Relaxed surfaces of LaYB2O6 (Pmc21)

Miller indices refer to the conventional cell with roughly a = 5.3 Å, b = 6.4 Å, c = 7.1 Å. A slab's termination, or an adsorbate's site, needn't be the most stable one. Unless it was free, the lattice is the bulk crystal's, which may come from another functional.

A (110) slab (12 B, 6 La, 36 O and 6 Y atoms), relaxed in r2SCAN with the first 28 atoms held:
60
Lattice="7.1461 0 0 0 8.2545 0 0 0 29.6828" pbc="T T F"
O 2.671 1.009 12.099
B 4.175 4.757 12.413
O 2.129 6.957 12.486
B 5.844 0.282 12.701
B 2.271 0.01 12.927
O 5.702 1.589 13.141
B 0.602 3.789 13.215
O 6.244 7.537 13.529
O 0.319 5.063 13.686
O 3.892 4.983 13.752
O 1.232 2.879 13.969
O 2.129 0.199 14.293
La 3.572 2.396 14.369
Y 2.135 6.134 14.692
Y 5.708 5.773 14.991
La 7.145 1.256 15.314
O 5.702 3.453 15.39
O 4.805 0.773 15.714
O 0.319 6.923 15.931
O 3.892 6.843 15.997
O 2.671 4.369 16.154
O 2.129 2.063 16.542
B 4.175 8.117 16.468
B 5.844 3.642 16.756
B 2.271 3.37 16.982
O 5.702 4.949 17.196
B 0.602 7.149 17.27
O 6.244 2.643 17.584
O 4.783 5.667 9.021
O 2.574 0.95 9.235
B 4.037 4.597 9.378
B 1.265 0.601 9.526
O 4.46 3.278 9.497
O 0.426 1.662 9.816
O 2.703 4.851 9.841
O 0.993 7.537 9.764
La 3.494 7.181 10.19
Y 2.358 2.76 10.55
Y 5.837 2.368 10.939
O 5.628 0.079 11.335
La 7.102 6.238 11.35
O 4.876 5.634 11.695
O 0.378 3.644 11.822
O 3.917 3.445 12.066
O 0.344 0.207 17.617
O 3.952 0.008 17.861
O 1.303 6.272 17.987
O 2.055 3.573 18.347
La 3.529 5.669 18.333
Y 2.264 1.284 18.744
Y 5.931 0.892 19.133
La 7.067 4.726 19.493
O 6.276 7.056 19.842
O 3.999 1.99 19.866
O 4.566 4.37 19.919
O 0.887 0.374 20.186
B 4.838 3.051 20.157
B 0.464 7.309 20.304
O 6.147 2.702 20.448
O 1.21 6.239 20.662

A (102) slab (16 B, 8 La, 48 O and 8 Y atoms), relaxed in r2SCAN with the first 40 atoms held:
80
Lattice="6.3561 0 0 0 12.7284 0 0 0 25.9256" pbc="T T F"
O 3.126 0.806 10.777
O 0.903 3.999 10.798
O 3.23 7.17 10.777
O 5.454 10.363 10.798
La 5.616 6.017 11.172
La 0.74 12.382 11.172
Y 2.944 3.032 11.461
Y 3.412 9.396 11.461
B 0.177 3.108 11.574
B 6.179 9.472 11.574
B 2.549 6.356 11.671
B 3.807 12.72 11.671
O 5.235 3.332 11.904
O 1.121 9.697 11.904
O 0.903 2.058 12.115
O 3.23 5.224 12.097
O 5.454 8.422 12.115
O 3.126 11.589 12.097
O 4.989 0.345 12.192
O 1.367 6.71 12.192
O 3.23 2.812 13.734
O 3.126 9.176 13.734
O 5.454 6.005 13.755
O 0.903 12.369 13.755
La 5.616 1.659 14.129
La 0.74 8.024 14.129
Y 3.412 5.038 14.418
Y 2.944 11.402 14.418
B 6.179 5.114 14.531
B 0.177 11.478 14.531
B 2.549 1.998 14.628
B 3.807 8.362 14.628
O 1.121 5.338 14.861
O 5.235 11.703 14.861
O 3.23 0.866 15.054
O 1.367 2.351 15.149
O 5.454 4.064 15.072
O 3.126 7.23 15.054
O 4.989 8.716 15.149
O 0.903 10.428 15.072
O 5.435 2.076 7.779
O 0.921 8.44 7.779
O 2.88 5.226 7.913
O 3.477 11.59 7.913
B 6.273 1.162 8.385
La 0.752 3.952 8.437
B 0.084 7.526 8.385
La 5.604 10.316 8.437
O 1.26 1.431 8.458
O 5.096 7.795 8.458
Y 3.536 1.022 8.596
Y 2.82 7.386 8.596
B 3.713 4.414 8.658
B 2.643 10.778 8.658
O 5.647 0.115 9.049
O 4.96 4.775 9.026
O 0.709 6.479 9.049
O 1.397 11.14 9.026
O 3.131 3.233 9.131
O 3.225 9.597 9.131
O 5.456 1.542 16.548
O 0.9 7.906 16.548
O 3.285 4.852 16.628
O 3.071 11.216 16.628
La 0.734 3.629 17.175
La 5.622 9.993 17.175
Y 3.335 0.687 17.362
B 6.136 0.658 17.431
B 0.22 7.022 17.431
Y 3.021 7.051 17.362
B 3.853 3.898 17.522
B 2.503 10.262 17.522
O 1.09 0.899 17.687
O 5.266 7.263 17.687
O 3.023 2.831 17.789
O 3.334 9.195 17.789
O 1.05 6.05 17.96
O 5.306 12.414 17.96
O 5.057 4.064 18.066
O 1.299 10.428 18.066

A (101) slab (12 B, 6 La, 36 O and 6 Y atoms), relaxed in r2SCAN with the first 24 atoms held:
60
Lattice="6.3561 0 0 0 8.8772 0 0 0 28.1274" pbc="T T F"
La 0.74 2.627 11.74
O 0.903 5.209 11.828
O 5.454 0.6 12.06
B 3.807 3.113 12.098
O 4.989 3.62 12.471
O 3.126 2.188 12.876
Y 3.412 8.786 13.007
B 6.179 0.018 13.088
O 3.23 6.459 13.103
O 1.121 0.34 13.325
La 5.616 5.504 13.86
O 5.454 8.085 13.948
O 0.903 3.476 14.179
B 2.549 5.989 14.218
O 1.367 6.496 14.591
O 3.23 5.064 14.996
Y 2.944 2.785 15.127
O 3.126 0.458 15.223
B 0.177 2.894 15.208
O 5.235 3.216 15.445
La 0.74 8.38 15.979
O 0.903 2.084 16.068
O 5.454 6.352 16.299
B 3.807 8.866 16.337
O 5.364 3.521 7.849
O 5.153 7.06 7.881
B 4.385 6.136 8.207
O 3.483 5.391 8.725
Y 3.464 2.987 8.833
B 6.226 3.09 8.805
O 3.39 0.766 8.962
O 1.207 3.298 8.986
La 5.639 8.669 9.731
O 5.551 2.319 9.836
B 2.648 0.272 9.994
O 0.924 6.798 10.107
O 1.429 0.724 10.357
O 3.297 8.2 10.81
Y 2.878 5.947 10.871
O 3.117 3.6 11.007
B 0.183 6.083 11.002
O 5.216 6.336 11.223
O 4.997 0.485 16.708
O 3.13 7.946 17.12
Y 3.472 5.65 17.245
B 6.195 5.735 17.269
O 3.145 3.396 17.411
O 1.147 6.062 17.493
La 5.636 2.308 18.019
O 5.556 4.907 18.182
O 0.877 0.35 18.476
B 2.612 2.812 18.57
O 3.394 1.846 19.141
O 1.427 3.265 19.105
Y 3.037 8.494 19.304
O 3.08 6.198 19.383
B 0.202 8.602 19.531
O 5.223 8.723 19.687
La 1.077 5.515 19.836
O 1.039 7.849 20.36

A (010) slab (16 B, 8 La, 48 O and 8 Y atoms), relaxed in r2SCAN:
80
Lattice="7.1461 0 0 0 10.5331 0 0 0 27.9987" pbc="T T F"
O 6.968 1.661 7.251
O 6.755 7.54 7.439
B 5.892 2.075 7.955
La 7.092 5.193 8.185
B 5.583 7.52 8.153
O 5.596 3.375 8.323
La 6.907 10.085 8.254
O 5.129 1.119 8.637
O 5.03 8.679 8.637
O 5.127 6.351 8.736
O 2.083 5.116 8.907
O 1.833 9.804 9.43
B 2.786 5.189 10.034
B 2.811 10.317 10.218
Y 4.904 2.517 10.36
O 7.132 6.418 10.51
O 2.985 1.116 10.573
O 3.167 4.024 10.732
O 6.865 4.038 10.679
O 3.063 6.38 10.733
Y 4.985 7.656 10.683
O 6.854 1.119 10.798
O 6.686 9.243 10.805
Y 1.497 8.028 11.032
O 3.488 9.375 10.993
Y 1.391 2.564 11.235
B 6.637 5.308 11.194
B 6.513 10.466 11.448
O 5.81 5.54 12.247
O 4.436 2.542 12.686
O 5.95 10.497 12.677
O 4.251 7.818 12.929
O 1.383 6.794 13.041
O 1.399 3.8 13.139
La 3.547 5.267 13.107
O 1.466 9.147 13.057
O 1.532 1.473 13.289
La 3.601 10.44 13.276
B 1.215 7.97 13.741
B 4.879 2.603 13.96
B 1.306 2.67 13.955
B 4.788 7.836 14.174
O 5.106 3.8 14.626
La 0.028 5.366 14.638
La 7.12 0.006 14.807
O 4.972 1.473 14.775
O 5.039 6.659 14.858
O 4.956 9.012 14.873
O 0.678 7.988 14.985
O 0.863 2.731 15.228
O 2.377 5.309 15.237
O 2.237 10.266 15.668
B 2.94 5.34 16.467
Y 4.964 2.709 16.68
B 3.064 10.498 16.721
O 7.061 6.431 16.922
Y 5.07 7.778 16.882
O 3.281 4.154 17.117
O 3.113 6.563 17.109
O 3.292 1.235 17.236
O 6.74 1.249 17.182
Y 1.412 8.15 17.232
O 6.637 9.426 17.181
O 6.558 4.157 17.341
O 3.559 9.389 17.404
Y 1.331 2.756 17.555
B 6.384 5.489 17.697
B 6.359 0.084 17.88
O 5.407 6.002 18.484
O 5.656 0.157 19.008
O 1.554 9.455 19.179
O 1.556 4.154 19.277
O 1.457 7.127 19.278
O 2.023 1.898 19.592
La 3.519 0.08 19.729
La 3.334 5.721 19.66
B 2.01 8.286 19.762
B 2.319 3.198 19.959
O 3.182 8.267 20.476
O 3.395 3.612 20.663
